Relaxed surfaces of GdCo4Sn6 (I-42m)

Miller indices refer to the conventional cell with roughly a = 6.7 Å, c = 9.4 Å. A slab's termination, or an adsorbate's site, needn't be the most stable one. Unless it was free, the lattice is the bulk crystal's, which may come from another functional.

A (001) slab with O added as an adsorbate (Co8Gd2OSn12, net moment 15.6 μB), relaxed in RPBE with the first 13 atoms held:
23
Lattice="6.7806 0 0 0 6.7806 0 0 0 24.0645" pbc="T T F"
Sn 5.674 1.106 6.216
Sn 1.106 5.674 6.216
Co 1.012 1.012 7.848
Co 5.768 5.768 7.848
Sn 3.39 0 8.131
Sn 0 3.39 8.131
Gd 3.39 3.39 8.287
Co 5.555 1.226 9.076
Co 1.226 5.555 9.076
Sn 1.183 1.183 10.386
Sn 5.597 5.597 10.386
Sn 4.574 2.207 11.179
Sn 2.207 4.574 11.179
Co 2.167 2.21 12.477
Co 4.582 4.581 12.487
Sn 3.213 0 13.348
Sn 0.025 3.564 13.327
Gd 6.636 0.141 13.417
Co 2.379 4.371 13.738
Co 4.343 2.358 13.847
O 6.036 1.799 14.557
Sn 4.443 4.687 15.321
Sn 2.238 2.391 15.428

A (001) slab with O added as an adsorbate (Co8Gd2OSn12, net moment 15.9 μB), relaxed in RPBE with the first 13 atoms held:
23
Lattice="6.7806 0 0 0 6.7806 0 0 0 24.0645" pbc="T T F"
Sn 5.674 1.106 6.216
Sn 1.106 5.674 6.216
Co 1.012 1.012 7.848
Co 5.768 5.768 7.848
Sn 3.39 0 8.131
Sn 0 3.39 8.131
Gd 3.39 3.39 8.287
Co 5.555 1.226 9.076
Co 1.226 5.555 9.076
Sn 1.183 1.183 10.386
Sn 5.597 5.597 10.386
Sn 4.574 2.207 11.179
Sn 2.207 4.574 11.179
Co 2.157 2.202 12.494
Co 4.578 4.623 12.494
Sn 0.016 3.562 13.285
Sn 3.218 6.765 13.285
Gd 6.676 0.105 13.447
Co 2.384 4.396 13.745
Co 4.472 2.308 13.846
O 5.595 1.186 14.807
Sn 2.195 2.329 15.337
Sn 4.452 4.585 15.337
